Relaxed structures from a DFT study of Zr on Mo's site beside a vacancy of S in free-standing monolayer 2H-MoS2

They can include metastable forms and reference structures, such as a clean host or a free molecule. Learned potentials proposed many of the starting structures, and made any amorphous part.

A slab (Mo35S71Zr, charge -1, net moment 1 μB), relaxed in HSE06:
107
Lattice="18.902 0 0 -9.451 16.3696 0 0 0 19" pbc="T T F"
S 3.183 1.835 7.931
S 15.719 1.835 7.928
S 0.001 1.913 7.904
S -1.618 4.585 7.899
S 1.619 4.585 7.9
S -7.796 15.391 7.898
S 7.797 15.391 7.897
S 6.313 1.828 7.988
S 9.45 1.825 8
S 12.588 1.828 7.986
S 4.741 4.56 7.986
S 7.88 4.554 8.005
S 11.021 4.554 8.004
S 14.161 4.56 7.984
S -3.161 7.29 7.976
S 0 7.292 7.957
S 3.161 7.29 7.978
S 6.306 7.28 8.003
S 9.451 7.278 8.01
S 12.596 7.28 8.002
S -4.72 9.999 7.993
S -1.575 10.008 7.981
S 1.575 10.008 7.981
S 4.72 9.998 7.994
S 7.874 9.999 8.004
S 11.028 9.999 8.004
S -6.279 12.704 7.984
S -3.14 12.726 7.986
S 0 12.731 7.986
S 3.14 12.725 7.985
S 6.279 12.704 7.984
S 9.451 12.722 8
S -4.691 15.452 7.972
S -1.565 15.459 7.987
S 1.563 15.459 7.986
S 4.69 15.451 7.97
Mo -1.589 2.789 9.407
Mo 1.589 2.791 9.409
Mo 3.179 0.018 9.488
Mo 6.314 0.001 9.53
Mo 9.451 0 9.541
Mo 12.587 0.001 9.527
Mo 15.722 0.017 9.485
Mo 4.723 2.737 9.521
Mo 7.875 2.733 9.547
Mo 11.027 2.733 9.546
Mo 14.179 2.736 9.518
Mo 0 5.44 9.466
Mo -3.148 5.469 9.516
Mo 3.148 5.47 9.517
Mo 6.301 5.462 9.547
Mo 12.601 5.462 9.546
Mo -4.72 8.185 9.542
Mo -1.575 8.183 9.519
Mo 1.575 8.184 9.52
Mo 4.72 8.185 9.543
Mo -6.286 10.903 9.545
Mo -3.143 10.909 9.537
Mo 0 10.91 9.531
Mo 3.142 10.909 9.537
Mo 6.286 10.903 9.545
Mo 9.451 10.91 9.548
Mo -7.847 13.611 9.527
Mo -4.713 13.635 9.53
Mo -1.571 13.639 9.536
Mo 1.57 13.639 9.535
Mo 4.712 13.635 9.528
Mo 7.847 13.611 9.526
Zr 9.451 16.359 9.466
Mo 9.451 5.46 9.556
Mo 7.874 8.186 9.555
Mo 11.028 8.186 9.555
S 3.074 1.833 11.015
S 15.827 1.832 11.012
S -1.542 4.514 11.023
S 1.542 4.516 11.024
S 0 7.242 11.044
S 6.286 1.82 11.08
S 9.451 1.818 11.092
S 12.617 1.819 11.078
S 4.71 4.548 11.076
S 7.871 4.548 11.099
S 11.031 4.548 11.098
S 14.192 4.547 11.074
S -3.136 7.27 11.077
S 3.136 7.271 11.078
S 6.293 7.278 11.098
S 9.451 7.279 11.103
S 12.609 7.277 11.096
S -4.711 10 11.092
S -1.568 9.993 11.078
S 1.568 9.993 11.078
S 4.711 10.001 11.092
S 7.871 10.009 11.097
S 11.031 10.009 11.097
S -6.282 12.724 11.085
S -3.145 12.731 11.083
S 0 12.727 11.082
S 3.144 12.732 11.083
S 6.282 12.725 11.084
S 9.451 12.746 11.071
S -7.807 15.448 11.093
S 7.806 15.449 11.092
S -4.724 15.474 11.059
S -1.575 15.459 11.085
S 1.575 15.459 11.084
S 4.723 15.474 11.057

A slab (Mo35S71Zr, charge -2), relaxed in r2SCAN+rVV10:
107
Lattice="19.0338 0 0 -9.5169 16.4837 0 0 0 19" pbc="T T F"
S 0 1.925 7.834
S -1.61 4.613 7.937
S 1.61 4.614 7.938
S 3.177 1.84 7.976
S 6.347 1.835 8.038
S 12.686 1.835 8.037
S 15.856 1.84 7.975
S 4.764 4.585 8.03
S 14.269 4.585 8.029
S -3.179 7.339 8.021
S 3.178 7.338 8.021
S 0 7.36 7.993
S -4.753 10.07 8.043
S -1.587 10.085 8.028
S 1.586 10.085 8.028
S 4.753 10.07 8.043
S -6.328 12.8 8.037
S -3.164 12.818 8.037
S 0 12.824 8.036
S 3.163 12.818 8.036
S 6.327 12.8 8.036
S 9.517 12.816 8.049
S -7.869 15.514 7.956
S 7.869 15.515 7.956
S -4.73 15.559 8.022
S -1.578 15.568 8.039
S 1.577 15.568 8.039
S 4.73 15.559 8.021
S 9.516 1.836 8.053
S 7.931 4.579 8.055
S 11.101 4.58 8.055
S 6.346 7.327 8.051
S 9.517 7.325 8.06
S 12.687 7.327 8.051
S 7.929 10.07 8.055
S 11.104 10.07 8.055
Mo -1.537 2.791 9.443
Mo 1.536 2.791 9.444
Mo 3.191 0.009 9.547
Mo 15.842 0.009 9.546
Zr 0 0.074 9.527
Mo 0 5.496 9.506
Mo 9.517 -0.002 9.601
Mo 7.923 2.746 9.605
Mo 11.11 2.746 9.605
Mo 4.736 2.75 9.569
Mo 14.297 2.75 9.568
Mo -3.159 5.499 9.561
Mo 3.159 5.499 9.562
Mo 6.336 5.494 9.601
Mo 9.517 5.493 9.613
Mo 12.697 5.494 9.6
Mo -4.749 8.24 9.597
Mo -1.584 8.246 9.571
Mo 1.584 8.246 9.571
Mo 4.748 8.24 9.597
Mo 7.927 8.241 9.611
Mo 11.106 8.241 9.611
Mo -6.33 10.982 9.603
Mo -3.165 10.988 9.594
Mo 0 10.99 9.587
Mo 3.164 10.988 9.594
Mo 6.329 10.982 9.602
Mo 9.516 10.99 9.606
Mo -7.909 13.716 9.586
Mo -4.747 13.733 9.589
Mo -1.582 13.735 9.595
Mo 1.581 13.735 9.594
Mo 4.746 13.733 9.589
Mo 7.908 13.716 9.585
Mo -3.165 16.482 9.589
Mo 3.164 16.482 9.588
S 3.046 1.848 11.062
S 6.311 1.832 11.143
S 12.722 1.832 11.142
S 15.986 1.848 11.062
S -1.524 4.53 11.074
S 1.523 4.53 11.074
S 4.726 4.571 11.134
S 14.307 4.571 11.133
S -3.15 7.311 11.135
S 0 7.3 11.102
S 3.149 7.311 11.136
S -1.579 10.064 11.141
S 1.579 10.064 11.141
S 0 12.817 11.149
S 3.167 12.821 11.15
S 6.33 12.818 11.149
S 9.516 12.838 11.14
S -4.763 15.582 11.129
S 4.762 15.582 11.128
S 9.517 1.83 11.158
S 7.92 4.576 11.161
S 11.114 4.576 11.161
S 6.331 7.323 11.158
S 9.517 7.326 11.166
S 12.702 7.323 11.158
S -4.744 10.068 11.156
S 4.743 10.068 11.156
S 7.925 10.078 11.161
S 11.108 10.078 11.161
S -6.331 12.818 11.15
S -3.167 12.821 11.15
S -7.878 15.571 11.153
S -1.588 15.567 11.152
S 1.588 15.567 11.151
S 7.878 15.571 11.153

A slab (Mo35S71Zr, charge -2), relaxed in HSE06:
107
Lattice="18.902 0 0 -9.451 16.3696 0 0 0 19" pbc="T T F"
S 0 1.914 7.84
S -1.6 4.581 7.944
S 1.6 4.58 7.945
S 3.157 1.83 7.985
S 6.305 1.824 8.047
S 12.596 1.823 8.045
S 15.745 1.83 7.983
S 4.733 4.554 8.038
S 14.169 4.554 8.037
S -3.158 7.288 8.029
S 0 7.311 7.999
S 3.157 7.288 8.029
S -1.576 10.016 8.036
S 1.576 10.016 8.036
S -6.283 12.71 8.045
S -3.142 12.73 8.046
S 0 12.736 8.045
S 3.141 12.729 8.045
S 6.283 12.71 8.044
S -7.81 15.405 7.959
S 7.81 15.404 7.959
S -4.697 15.452 8.03
S -1.566 15.461 8.049
S 1.565 15.46 8.048
S 4.696 15.452 8.028
S 9.451 1.824 8.062
S 7.877 4.549 8.065
S 11.024 4.549 8.064
S 6.303 7.277 8.06
S 9.451 7.275 8.07
S 12.599 7.277 8.06
S -4.72 10 8.051
S 4.72 10 8.051
S 7.874 10 8.064
S 11.028 10 8.064
S 9.451 12.726 8.057
Mo -1.527 2.774 9.441
Mo 1.527 2.773 9.442
Mo 3.171 0.012 9.547
Mo 15.73 0.012 9.544
Zr -0.001 0.068 9.522
Mo 0 5.459 9.502
Mo 6.309 -0.001 9.59
Mo 9.451 -0.001 9.602
Mo 12.593 -0.001 9.588
Mo 4.706 2.733 9.569
Mo 7.87 2.729 9.607
Mo 11.032 2.729 9.606
Mo 14.196 2.733 9.567
Mo -3.138 5.461 9.561
Mo 3.138 5.461 9.562
Mo 6.294 5.457 9.602
Mo 9.451 5.456 9.615
Mo 12.608 5.456 9.601
Mo -4.716 8.182 9.597
Mo -1.573 8.189 9.569
Mo 1.573 8.189 9.57
Mo 4.716 8.183 9.598
Mo 7.873 8.184 9.612
Mo 11.029 8.183 9.612
Mo -6.286 10.905 9.603
Mo -3.143 10.912 9.594
Mo 0 10.915 9.588
Mo 3.143 10.912 9.594
Mo 6.286 10.905 9.603
Mo 9.451 10.912 9.606
Mo -7.854 13.619 9.584
Mo -4.714 13.638 9.59
Mo -1.571 13.641 9.596
Mo 1.571 13.641 9.596
Mo 4.713 13.638 9.588
Mo 7.854 13.618 9.583
S 3.028 1.838 11.054
S 6.268 1.82 11.136
S 12.634 1.82 11.135
S 15.874 1.837 11.051
S -1.51 4.5 11.065
S 1.511 4.5 11.065
S 4.694 4.541 11.126
S 14.208 4.54 11.125
S 0 7.248 11.092
S -3.127 7.26 11.126
S 3.127 7.261 11.127
S -4.711 9.998 11.148
S -1.568 9.994 11.133
S 1.568 9.994 11.133
S 4.711 9.998 11.148
S -6.288 12.729 11.142
S -3.146 12.732 11.143
S 0 12.728 11.142
S 3.146 12.733 11.142
S 6.287 12.729 11.141
S 9.451 12.75 11.13
S -7.821 15.461 11.146
S -4.73 15.475 11.122
S -1.577 15.46 11.145
S 1.578 15.46 11.144
S 4.73 15.475 11.119
S 7.82 15.46 11.145
S 9.451 1.818 11.151
S 7.865 4.545 11.155
S 11.037 4.545 11.154
S 6.287 7.273 11.152
S 9.451 7.276 11.16
S 12.615 7.272 11.151
S 7.871 10.008 11.154
S 11.031 10.008 11.154

A slab (Mo35S71Zr, charge +2, net moment 2 μB), relaxed in rev-vdW-DF2:
107
Lattice="19.0201 0 0 -9.5101 16.4719 0 0 0 19" pbc="T T F"
S 3.206 1.854 7.894
S 15.815 1.854 7.893
S -0.001 1.981 7.877
S -1.636 4.653 7.874
S 1.637 4.652 7.875
S 0 7.351 7.937
S -7.836 15.482 7.908
S -4.694 15.541 7.944
S 4.694 15.541 7.943
S 7.836 15.483 7.908
S 6.361 1.845 7.958
S 9.511 1.839 7.974
S 12.66 1.845 7.959
S 4.777 4.59 7.963
S 7.931 4.586 7.979
S 11.089 4.586 7.979
S 14.243 4.59 7.962
S -3.185 7.343 7.956
S 3.185 7.343 7.956
S 6.349 7.325 7.978
S 9.51 7.32 7.988
S 12.671 7.325 7.978
S -4.747 10.053 7.973
S -1.585 10.072 7.961
S 1.585 10.072 7.961
S 4.747 10.053 7.973
S 7.924 10.055 7.982
S 11.096 10.055 7.982
S -6.299 12.763 7.965
S -3.148 12.801 7.961
S 0 12.808 7.963
S 3.148 12.8 7.961
S 6.299 12.763 7.965
S 9.511 12.798 7.977
S -1.568 15.557 7.96
S 1.568 15.557 7.961
Zr 0.001 0.059 9.429
Mo -1.61 2.839 9.393
Mo 1.61 2.839 9.394
Mo 3.213 0.001 9.472
Mo 6.363 0.009 9.523
Mo 9.51 0.003 9.538
Mo 12.657 0.009 9.524
Mo 15.807 0.001 9.472
Mo 4.752 2.747 9.514
Mo 14.268 2.748 9.515
Mo 7.928 2.752 9.544
Mo 11.093 2.753 9.544
Mo -3.178 5.513 9.519
Mo 0 5.485 9.462
Mo 3.178 5.513 9.519
Mo 6.344 5.499 9.547
Mo 12.676 5.499 9.547
Mo -4.754 8.233 9.545
Mo -1.586 8.239 9.522
Mo 1.586 8.239 9.522
Mo 4.754 8.233 9.545
Mo -6.328 10.957 9.546
Mo -3.162 10.978 9.539
Mo 0 10.979 9.533
Mo 3.162 10.978 9.539
Mo 6.328 10.958 9.545
Mo 9.51 10.985 9.547
Mo -7.87 13.69 9.52
Mo -4.731 13.719 9.526
Mo -1.576 13.727 9.534
Mo 1.576 13.726 9.534
Mo 4.73 13.719 9.526
Mo 7.871 13.69 9.52
Mo 9.51 5.493 9.555
Mo 7.924 8.235 9.556
Mo 11.096 8.235 9.556
S 3.075 1.853 11.018
S 15.945 1.854 11.018
S -1.556 4.557 11.036
S 1.557 4.557 11.036
S 6.33 1.835 11.097
S 9.51 1.832 11.113
S 12.691 1.835 11.097
S 4.747 4.572 11.091
S 7.922 4.577 11.121
S 11.098 4.577 11.121
S 14.273 4.572 11.091
S -3.159 7.322 11.103
S 0 7.294 11.07
S 3.159 7.322 11.104
S 6.337 7.321 11.123
S 9.51 7.319 11.126
S 12.683 7.321 11.123
S -4.739 10.056 11.116
S -1.579 10.058 11.104
S 1.578 10.058 11.104
S 4.739 10.056 11.116
S 7.922 10.067 11.119
S 11.098 10.067 11.12
S -6.306 12.792 11.098
S -3.155 12.811 11.107
S 0 12.808 11.106
S 3.154 12.811 11.107
S 6.307 12.792 11.098
S 9.51 12.83 11.085
S -7.853 15.553 11.055
S -4.736 15.57 11.073
S -1.581 15.56 11.105
S 1.581 15.559 11.105
S 4.736 15.57 11.073
S 7.854 15.552 11.054

A slab (Mo35S71Zr, charge +1, net moment 1 μB), relaxed in rev-vdW-DF2:
107
Lattice="19.0201 0 0 -9.5101 16.4719 0 0 0 19" pbc="T T F"
S 3.214 1.856 7.894
S 15.808 1.856 7.894
S 0.001 1.974 7.875
S -1.635 4.642 7.879
S 1.636 4.642 7.879
S 0 7.348 7.938
S -7.842 15.481 7.919
S -4.695 15.546 7.946
S 4.696 15.546 7.946
S 7.843 15.481 7.92
S 6.361 1.843 7.959
S 9.511 1.841 7.975
S 12.66 1.843 7.959
S 4.778 4.594 7.963
S 7.933 4.587 7.979
S 11.088 4.587 7.979
S 14.244 4.594 7.963
S -3.185 7.341 7.957
S 3.186 7.341 7.957
S 6.349 7.326 7.98
S 9.511 7.324 7.989
S 12.673 7.326 7.98
S -4.747 10.055 7.975
S -1.583 10.07 7.961
S 1.584 10.07 7.961
S 4.748 10.055 7.975
S 7.927 10.058 7.984
S 11.094 10.058 7.985
S -6.294 12.763 7.965
S -3.149 12.8 7.962
S 0.001 12.809 7.964
S 3.15 12.8 7.962
S 6.295 12.763 7.965
S 9.511 12.809 7.984
S -1.565 15.556 7.959
S 1.566 15.556 7.959
Zr 0.001 0.074 9.442
Mo -1.61 2.821 9.395
Mo 1.611 2.821 9.395
Mo 3.208 0.008 9.471
Mo 6.369 0.006 9.522
Mo 9.51 0.004 9.537
Mo 12.652 0.007 9.522
Mo 15.814 0.008 9.471
Mo 4.758 2.753 9.514
Mo 7.926 2.754 9.543
Mo 11.095 2.754 9.543
Mo 14.264 2.753 9.514
Mo -3.175 5.511 9.519
Mo 0.001 5.482 9.462
Mo 3.176 5.512 9.519
Mo 6.347 5.498 9.546
Mo 12.674 5.498 9.546
Mo -4.754 8.234 9.545
Mo -1.587 8.236 9.522
Mo 1.588 8.236 9.522
Mo 4.755 8.234 9.545
Mo -6.329 10.96 9.547
Mo -3.159 10.977 9.539
Mo 0 10.979 9.533
Mo 3.16 10.977 9.539
Mo 6.33 10.959 9.547
Mo 9.51 10.991 9.549
Mo -7.858 13.69 9.524
Mo -4.728 13.72 9.526
Mo -1.578 13.726 9.534
Mo 1.579 13.726 9.533
Mo 4.728 13.72 9.526
Mo 7.859 13.69 9.524
Mo 9.511 5.495 9.555
Mo 7.924 8.237 9.556
Mo 11.098 8.237 9.556
S 3.088 1.855 11.018
S 15.934 1.855 11.018
S -1.555 4.548 11.033
S 1.557 4.548 11.032
S 6.331 1.834 11.095
S 9.511 1.834 11.11
S 12.69 1.834 11.096
S 4.748 4.576 11.091
S 7.924 4.577 11.12
S 11.097 4.577 11.119
S 14.273 4.575 11.091
S -3.159 7.32 11.103
S 0.001 7.29 11.068
S 3.16 7.32 11.103
S 6.336 7.321 11.121
S 9.511 7.323 11.125
S 12.685 7.321 11.122
S -4.738 10.058 11.115
S -1.576 10.056 11.103
S 1.577 10.056 11.102
S 4.739 10.058 11.115
S 7.924 10.069 11.12
S 11.097 10.069 11.12
S -6.298 12.791 11.102
S -3.154 12.81 11.105
S 0.001 12.809 11.103
S 3.155 12.81 11.106
S 6.299 12.791 11.101
S 9.511 12.84 11.085
S 7.851 15.55 11.055
S -7.85 15.55 11.056
S -4.736 15.575 11.069
S -1.578 15.558 11.104
S 1.579 15.558 11.104
S 4.737 15.575 11.068

A slab (Mo35S71Zr, net moment 2 μB), relaxed in rev-vdW-DF2:
107
Lattice="19.0201 0 0 -9.5101 16.4719 0 0 0 19" pbc="T T F"
S 3.204 1.848 7.903
S 15.816 1.848 7.909
S -0.003 1.944 7.872
S -1.63 4.627 7.879
S 1.629 4.627 7.875
S -0.001 7.344 7.937
S -7.856 15.492 7.921
S 7.853 15.492 7.925
S 6.355 1.841 7.966
S 9.512 1.839 7.983
S 12.667 1.841 7.972
S 4.773 4.589 7.963
S 7.932 4.583 7.985
S 11.09 4.583 7.988
S 14.247 4.588 7.97
S -3.184 7.337 7.959
S 3.183 7.338 7.956
S 6.347 7.326 7.983
S 9.51 7.324 7.994
S 12.673 7.325 7.985
S -4.75 10.059 7.978
S -1.585 10.072 7.963
S 1.585 10.073 7.963
S 4.75 10.06 7.977
S 7.926 10.063 7.989
S 11.093 10.062 7.989
S -6.308 12.777 7.969
S -3.155 12.804 7.967
S 0.001 12.812 7.968
S 3.156 12.806 7.97
S 6.307 12.777 7.972
S 9.51 12.812 7.994
S -4.711 15.547 7.952
S 4.712 15.549 7.959
S -1.57 15.557 7.967
S 1.573 15.558 7.97
Mo -1.596 2.812 9.404
Mo 1.596 2.81 9.398
Mo 3.201 0.013 9.485
Mo 6.359 0.004 9.529
Mo 9.51 0.002 9.544
Mo 12.662 0.004 9.536
Mo 15.82 0.013 9.493
Zr 0.001 0.055 9.491
Mo 4.752 2.752 9.518
Mo 7.924 2.751 9.548
Mo 14.269 2.753 9.526
Mo -3.17 5.506 9.521
Mo 0 5.479 9.462
Mo 3.169 5.506 9.515
Mo 6.342 5.496 9.547
Mo -4.752 8.235 9.547
Mo -1.586 8.236 9.522
Mo 1.586 8.236 9.52
Mo 4.752 8.235 9.545
Mo -3.162 10.978 9.541
Mo 0 10.979 9.534
Mo 3.161 10.978 9.541
Mo -7.87 13.695 9.538
Mo -4.736 13.721 9.533
Mo -1.579 13.727 9.538
Mo 1.579 13.727 9.54
Mo 4.735 13.721 9.537
Mo 7.87 13.695 9.54
Mo 11.096 2.752 9.552
Mo 9.51 5.494 9.56
Mo 12.678 5.497 9.552
Mo 7.923 8.238 9.559
Mo 11.096 8.238 9.56
Mo -6.328 10.967 9.55
Mo 6.328 10.967 9.551
Mo 9.51 10.984 9.557
S 3.081 1.851 11.028
S 15.94 1.853 11.036
S -1.55 4.545 11.039
S 1.552 4.543 11.035
S 6.324 1.833 11.1
S 9.509 1.832 11.116
S 12.695 1.834 11.106
S 4.74 4.575 11.092
S 7.919 4.576 11.121
S 11.099 4.577 11.124
S 14.279 4.577 11.099
S -3.156 7.318 11.102
S 0.001 7.289 11.066
S 3.156 7.316 11.099
S 6.332 7.321 11.121
S 9.509 7.323 11.128
S 12.687 7.322 11.124
S -4.74 10.06 11.117
S -1.578 10.056 11.102
S 1.577 10.055 11.102
S 4.739 10.059 11.116
S 7.921 10.069 11.125
S 11.099 10.07 11.125
S -6.304 12.795 11.112
S -3.159 12.811 11.108
S -0.001 12.807 11.107
S 3.157 12.81 11.11
S 6.305 12.794 11.115
S 9.511 12.832 11.097
S -7.848 15.544 11.097
S 7.852 15.542 11.1
S -4.744 15.574 11.081
S -1.583 15.557 11.108
S 1.58 15.557 11.111
S 4.744 15.573 11.087

A slab (Mo35S71Zr, charge -1, net moment 1 μB), relaxed in rev-vdW-DF2:
107
Lattice="19.0201 0 0 -9.5101 16.4719 0 0 0 19" pbc="T T F"
S 3.197 1.841 7.908
S 15.823 1.841 7.908
S 0 1.939 7.861
S -1.625 4.631 7.883
S 1.625 4.631 7.883
S 0 7.351 7.946
S -7.849 15.481 7.894
S 7.849 15.482 7.894
S 6.352 1.838 7.973
S 9.51 1.837 7.991
S 12.668 1.838 7.973
S 4.769 4.588 7.974
S 7.929 4.582 7.998
S 11.091 4.582 7.997
S 14.251 4.588 7.974
S -3.181 7.338 7.97
S 3.181 7.338 7.97
S 6.345 7.325 7.997
S 9.51 7.323 8.006
S 12.675 7.325 7.997
S -4.75 10.06 7.989
S -1.585 10.073 7.975
S 1.585 10.073 7.975
S 4.75 10.06 7.989
S 7.924 10.06 8.001
S 11.096 10.06 8.001
S -6.317 12.778 7.976
S -3.158 12.802 7.978
S 0 12.81 7.978
S 3.158 12.802 7.978
S 6.317 12.778 7.976
S 9.51 12.797 7.99
S -4.713 15.541 7.954
S 4.712 15.541 7.954
S -1.572 15.554 7.976
S 1.572 15.554 7.976
Mo -1.575 2.812 9.395
Mo 1.575 2.812 9.395
Zr 0.001 0.022 9.451
Mo 3.198 0.007 9.482
Mo 6.354 0.001 9.535
Mo 12.667 0.001 9.535
Mo 15.822 0.008 9.482
Mo 4.746 2.749 9.521
Mo 14.274 2.749 9.521
Mo -3.164 5.503 9.525
Mo 0 5.486 9.47
Mo 3.164 5.503 9.525
Mo -1.585 8.238 9.532
Mo 1.585 8.238 9.532
Mo 0 10.98 9.546
Mo -7.896 13.698 9.535
Mo -4.741 13.719 9.539
Mo -1.58 13.725 9.547
Mo 1.58 13.725 9.547
Mo 4.741 13.719 9.539
Mo 7.896 13.698 9.535
Mo 9.51 -0.001 9.551
Mo 7.922 2.747 9.557
Mo 11.098 2.747 9.557
Mo 6.337 5.493 9.559
Mo 9.51 5.491 9.57
Mo 12.683 5.493 9.559
Mo -4.749 8.235 9.558
Mo 4.749 8.235 9.558
Mo 7.923 8.236 9.571
Mo 11.097 8.236 9.571
Mo -6.325 10.97 9.561
Mo -3.162 10.978 9.552
Mo 3.162 10.978 9.552
Mo 6.325 10.97 9.56
Mo 9.51 10.98 9.563
S 3.064 1.846 11.024
S 15.956 1.846 11.024
S -1.54 4.537 11.046
S 1.54 4.537 11.046
S 6.315 1.83 11.106
S 9.51 1.829 11.122
S 12.705 1.83 11.106
S 4.733 4.567 11.102
S 7.917 4.572 11.13
S 11.103 4.572 11.13
S 14.287 4.567 11.102
S -3.153 7.312 11.111
S 0 7.291 11.076
S 3.153 7.312 11.111
S 6.33 7.319 11.132
S 9.51 7.321 11.139
S 12.69 7.319 11.132
S -4.74 10.062 11.128
S -1.578 10.057 11.113
S 1.578 10.057 11.113
S 4.741 10.062 11.128
S 7.921 10.072 11.133
S 11.1 10.072 11.133
S -6.322 12.807 11.116
S -3.164 12.813 11.116
S 0 12.808 11.116
S 3.164 12.813 11.116
S 6.322 12.807 11.116
S 9.51 12.831 11.105
S -7.864 15.557 11.099
S -4.756 15.573 11.082
S -1.586 15.557 11.114
S 1.586 15.557 11.114
S 4.756 15.573 11.082
S 7.864 15.557 11.099

A slab (Mo35S71Zr, charge -2), relaxed in rev-vdW-DF2:
107
Lattice="19.0201 0 0 -9.5101 16.4719 0 0 0 19" pbc="T T F"
S 0 1.921 7.821
S -1.609 4.61 7.923
S 1.609 4.61 7.923
S -7.868 15.505 7.947
S 7.868 15.506 7.947
S 3.176 1.838 7.964
S 6.343 1.834 8.026
S 9.51 1.834 8.042
S 12.676 1.834 8.025
S 15.844 1.838 7.963
S 4.761 4.581 8.017
S 7.926 4.576 8.044
S 11.093 4.576 8.044
S 14.259 4.581 8.016
S -3.177 7.335 8.007
S 3.177 7.335 8.008
S 6.342 7.323 8.04
S 9.51 7.321 8.05
S 12.678 7.323 8.039
S 0 7.356 7.979
S -4.75 10.064 8.031
S -1.586 10.079 8.015
S 1.585 10.079 8.015
S 4.75 10.064 8.031
S 7.924 10.065 8.044
S 11.096 10.065 8.045
S -6.323 12.792 8.026
S -3.161 12.809 8.026
S 0 12.815 8.025
S 3.161 12.809 8.025
S 6.324 12.792 8.025
S 9.51 12.809 8.039
S -4.727 15.547 8.01
S 4.727 15.547 8.009
S -1.576 15.556 8.028
S 1.576 15.556 8.028
Mo -1.535 2.788 9.441
Mo 1.534 2.789 9.442
Mo 3.189 0.008 9.547
Mo 15.832 0.008 9.546
Zr 0 0.076 9.531
Mo 0 5.492 9.503
Mo 4.733 2.748 9.569
Mo 7.918 2.744 9.607
Mo 11.102 2.744 9.606
Mo 14.287 2.748 9.567
Mo -3.156 5.496 9.559
Mo 3.156 5.496 9.56
Mo 6.332 5.49 9.601
Mo 9.51 5.489 9.614
Mo 12.689 5.49 9.6
Mo -4.745 8.235 9.597
Mo -1.583 8.241 9.569
Mo 1.583 8.241 9.569
Mo 4.745 8.235 9.597
Mo 7.921 8.236 9.613
Mo 11.099 8.236 9.612
Mo -6.325 10.975 9.604
Mo -3.162 10.981 9.595
Mo 0 10.983 9.588
Mo 3.162 10.981 9.595
Mo 6.325 10.975 9.604
Mo 9.51 10.983 9.608
Mo -7.902 13.708 9.587
Mo -4.743 13.723 9.591
Mo -1.581 13.725 9.596
Mo 1.581 13.725 9.596
Mo 4.743 13.723 9.59
Mo 7.902 13.709 9.587
Mo -3.163 16.47 9.59
Mo 0 16.47 9.602
Mo 3.163 16.47 9.589
S 3.043 1.847 11.073
S 15.976 1.847 11.072
S -1.521 4.526 11.083
S 1.521 4.527 11.084
S 4.721 4.568 11.144
S 14.299 4.568 11.144
S -3.146 7.306 11.146
S 0 7.294 11.112
S 3.146 7.306 11.146
S -4.76 15.571 11.142
S 4.76 15.571 11.141
S 6.306 1.831 11.156
S 9.51 1.829 11.171
S 12.715 1.831 11.155
S 7.914 4.573 11.174
S 11.107 4.573 11.174
S 6.326 7.318 11.171
S 9.51 7.322 11.179
S 12.694 7.318 11.17
S -4.74 10.061 11.168
S -1.578 10.056 11.153
S 1.578 10.056 11.153
S 4.74 10.061 11.168
S 7.92 10.072 11.174
S 11.1 10.072 11.174
S -6.326 12.81 11.164
S -3.165 12.812 11.164
S 0 12.807 11.162
S 3.165 12.812 11.163
S 6.326 12.811 11.163
S 9.51 12.832 11.153
S -7.873 15.561 11.166
S -1.588 15.556 11.165
S 1.588 15.556 11.165
S 7.873 15.561 11.166
